Relaxed surfaces of Pt8NbTi (R-3m)

Miller indices refer to the conventional cell with roughly a = 5.6 Å, c = 68.5 Å. A slab's termination, or an adsorbate's site, needn't be the most stable one. Unless it was free, the lattice is the bulk crystal's, which may come from another functional.

A (0001) slab (4 Nb, 32 Pt and 4 Ti atoms), relaxed in RPBE:
40
Lattice="5.6403 0 0 -2.8202 4.8847 0 0 0 35.583" pbc="T T F"
Pt 0 0 7.351
Pt 2.82 0.024 7.431
Pt 1.431 2.431 7.431
Pt 4.21 2.431 7.431
Nb 2.82 1.628 9.595
Pt 0 1.638 9.805
Pt -1.401 4.065 9.805
Pt 1.401 4.065 9.805
Ti 0 3.256 11.92
Pt 1.414 0.816 12.048
Pt 4.227 0.816 12.048
Pt 2.82 3.252 12.048
Pt 0 1.623 14.335
Ti 2.82 1.628 14.266
Pt -1.414 4.073 14.335
Pt 1.414 4.073 14.335
Pt 2.82 0.007 16.617
Pt 1.417 2.439 16.617
Pt 4.224 2.439 16.617
Nb 0 0 16.68
Nb 2.82 1.628 18.903
Pt 0 1.621 18.966
Pt -1.417 4.074 18.966
Pt 1.417 4.074 18.966
Pt 2.82 0.005 21.248
Pt 1.414 2.44 21.248
Pt 4.226 2.44 21.248
Ti 0 0 21.317
Pt 1.407 0.812 23.535
Pt 4.234 0.812 23.535
Pt 2.82 3.26 23.535
Ti 0 3.256 23.663
Pt -1.401 2.447 25.778
Pt 1.401 2.447 25.778
Pt 0 4.874 25.778
Nb 0 0 25.988
Pt 0 1.605 28.152
Pt 2.82 1.628 28.232
Pt -1.431 4.082 28.152
Pt 1.431 4.082 28.152

A (0001) slab with H added as an adsorbate (1 H, 4 Nb, 32 Pt and 4 Ti atoms), relaxed in RPBE with the first 32 atoms held:
41
Lattice="5.6403 0 0 -2.8202 4.8847 0 0 0 35.583" pbc="T T F"
Pt 0 0 6.101
Pt 2.82 0.024 6.181
Pt 1.431 2.431 6.181
Pt 4.21 2.431 6.181
Nb 2.82 1.628 8.345
Pt 0 1.638 8.555
Pt -1.401 4.065 8.555
Pt 1.401 4.065 8.555
Ti 0 3.256 10.67
Pt 1.414 0.816 10.798
Pt 4.227 0.816 10.798
Pt 2.82 3.252 10.798
Ti 2.82 1.628 13.016
Pt 0 1.623 13.085
Pt -1.414 4.073 13.085
Pt 1.414 4.073 13.085
Nb 0 0 15.43
Pt 2.82 0.007 15.367
Pt 1.417 2.439 15.367
Pt 4.224 2.439 15.367
Pt 0 1.621 17.716
Nb 2.82 1.628 17.653
Pt -1.417 4.074 17.716
Pt 1.417 4.074 17.716
Pt 2.82 0.005 19.998
Pt 1.414 2.44 19.998
Pt 4.226 2.44 19.998
Ti 0 0 20.067
Pt 1.407 0.812 22.285
Pt 4.234 0.812 22.285
Pt 2.82 3.26 22.285
Ti 0 3.256 22.413
Pt 2.82 0.001 24.538
Pt -1.4 2.464 24.525
Pt 1.4 2.464 24.525
Nb 0.001 0.012 24.717
Pt 0 1.591 26.881
Pt -1.402 4.093 26.918
Pt 1.403 4.093 26.918
Pt 2.82 1.583 27.04
H 2.82 3.223 27.823

A (0001) slab with H added as an adsorbate (1 H, 4 Nb, 32 Pt and 4 Ti atoms), relaxed in RPBE with the first 32 atoms held:
41
Lattice="5.6403 0 0 -2.8202 4.8847 0 0 0 35.583" pbc="T T F"
Pt 0 0 6.101
Pt 2.82 0.024 6.181
Pt 1.431 2.431 6.181
Pt 4.21 2.431 6.181
Nb 2.82 1.628 8.345
Pt 0 1.638 8.555
Pt -1.401 4.065 8.555
Pt 1.401 4.065 8.555
Ti 0 3.256 10.67
Pt 1.414 0.816 10.798
Pt 4.227 0.816 10.798
Pt 2.82 3.252 10.798
Ti 2.82 1.628 13.016
Pt 0 1.623 13.085
Pt -1.414 4.073 13.085
Pt 1.414 4.073 13.085
Nb 0 0 15.43
Pt 2.82 0.007 15.367
Pt 1.417 2.439 15.367
Pt 4.224 2.439 15.367
Pt 0 1.621 17.716
Nb 2.82 1.628 17.653
Pt -1.417 4.074 17.716
Pt 1.417 4.074 17.716
Pt 2.82 0.005 19.998
Pt 1.414 2.44 19.998
Pt 4.226 2.44 19.998
Ti 0 0 20.067
Pt 1.407 0.812 22.285
Pt 4.234 0.812 22.285
Pt 2.82 3.26 22.285
Ti 0 3.256 22.413
Pt -1.391 2.454 24.546
Pt 1.391 2.454 24.546
Pt 0 4.862 24.546
Nb 0 0 24.717
Pt 0 1.603 26.896
Pt -1.432 4.083 26.896
Pt 1.432 4.083 26.896
Pt 2.82 1.628 27.079
H 2.82 1.628 28.622

A (0001) slab with H added as an adsorbate (1 H, 4 Nb, 32 Pt and 4 Ti atoms), relaxed in RPBE with the first 32 atoms held:
41
Lattice="5.6403 0 0 -2.8202 4.8847 0 0 0 35.583" pbc="T T F"
Pt 0 0 6.101
Pt 2.82 0.024 6.181
Pt 1.431 2.431 6.181
Pt 4.21 2.431 6.181
Nb 2.82 1.628 8.345
Pt 0 1.638 8.555
Pt -1.401 4.065 8.555
Pt 1.401 4.065 8.555
Ti 0 3.256 10.67
Pt 1.414 0.816 10.798
Pt 4.227 0.816 10.798
Pt 2.82 3.252 10.798
Ti 2.82 1.628 13.016
Pt 0 1.623 13.085
Pt -1.414 4.073 13.085
Pt 1.414 4.073 13.085
Nb 0 0 15.43
Pt 2.82 0.007 15.367
Pt 1.417 2.439 15.367
Pt 4.224 2.439 15.367
Pt 0 1.621 17.716
Nb 2.82 1.628 17.653
Pt -1.417 4.074 17.716
Pt 1.417 4.074 17.716
Pt 2.82 0.005 19.998
Pt 1.414 2.44 19.998
Pt 4.226 2.44 19.998
Ti 0 0 20.067
Pt 1.407 0.812 22.285
Pt 4.234 0.812 22.285
Pt 2.82 3.26 22.285
Ti 0 3.256 22.413
Pt -1.398 2.449 24.529
Pt 1.391 2.443 24.527
Pt -0.009 4.868 24.527
Nb 2.807 4.877 24.714
Pt 0.058 1.608 26.939
Pt -1.399 4.131 26.939
Pt 1.448 4.092 26.876
Pt 2.802 1.618 27.043
H 4.166 2.405 27.798

A (0001) slab with OH added as an adsorbate (1 H, 4 Nb, 1 O, 32 Pt and 4 Ti atoms), relaxed in RPBE with the first 32 atoms held:
42
Lattice="5.6403 0 0 -2.8202 4.8847 0 0 0 35.583" pbc="T T F"
Pt 0 0 6.101
Pt 2.82 0.024 6.181
Pt 1.431 2.431 6.181
Pt 4.21 2.431 6.181
Nb 2.82 1.628 8.345
Pt 0 1.638 8.555
Pt -1.401 4.065 8.555
Pt 1.401 4.065 8.555
Ti 0 3.256 10.67
Pt 1.414 0.816 10.798
Pt 4.227 0.816 10.798
Pt 2.82 3.252 10.798
Ti 2.82 1.628 13.016
Pt 0 1.623 13.085
Pt -1.414 4.073 13.085
Pt 1.414 4.073 13.085
Nb 0 0 15.43
Pt 2.82 0.007 15.367
Pt 1.417 2.439 15.367
Pt 4.224 2.439 15.367
Pt 0 1.621 17.716
Nb 2.82 1.628 17.653
Pt -1.417 4.074 17.716
Pt 1.417 4.074 17.716
Pt 2.82 0.005 19.998
Pt 1.414 2.44 19.998
Pt 4.226 2.44 19.998
Ti 0 0 20.067
Pt 1.407 0.812 22.285
Pt 4.234 0.812 22.285
Pt 2.82 3.26 22.285
Ti 0 3.256 22.413
Pt 0.001 4.875 24.515
Pt -1.38 2.424 24.552
Pt 1.376 2.423 24.556
Nb 0.001 0.011 24.703
Pt 0.008 1.692 26.949
Pt -1.434 4.117 26.854
Pt 1.44 4.123 26.86
Pt 2.822 1.66 26.951
O -0.1 1.527 28.961
H 0.791 1.278 29.27

A (0001) slab with OH added as an adsorbate (1 H, 4 Nb, 1 O, 32 Pt and 4 Ti atoms), relaxed in RPBE with the first 32 atoms held:
42
Lattice="5.6403 0 0 -2.8202 4.8847 0 0 0 35.583" pbc="T T F"
Pt 0 0 6.101
Pt 2.82 0.024 6.181
Pt 1.431 2.431 6.181
Pt 4.21 2.431 6.181
Nb 2.82 1.628 8.345
Pt 0 1.638 8.555
Pt -1.401 4.065 8.555
Pt 1.401 4.065 8.555
Ti 0 3.256 10.67
Pt 1.414 0.816 10.798
Pt 4.227 0.816 10.798
Pt 2.82 3.252 10.798
Ti 2.82 1.628 13.016
Pt 0 1.623 13.085
Pt -1.414 4.073 13.085
Pt 1.414 4.073 13.085
Nb 0 0 15.43
Pt 2.82 0.007 15.367
Pt 1.417 2.439 15.367
Pt 4.224 2.439 15.367
Pt 0 1.621 17.716
Nb 2.82 1.628 17.653
Pt -1.417 4.074 17.716
Pt 1.417 4.074 17.716
Pt 2.82 0.005 19.998
Pt 1.414 2.44 19.998
Pt 4.226 2.44 19.998
Ti 0 0 20.067
Pt 1.407 0.812 22.285
Pt 4.234 0.812 22.285
Pt 2.82 3.26 22.285
Ti 0 3.256 22.413
Pt -1.387 2.459 24.523
Pt 1.406 2.505 24.507
Pt 2.745 0.045 24.632
Nb 0.014 0.02 24.667
Pt 0.128 1.569 26.833
Pt 1.526 4.054 26.816
Pt -1.278 4.043 26.937
Pt 2.938 1.536 27.11
O 3.687 2.9 28.661
H 2.909 3.381 29.007
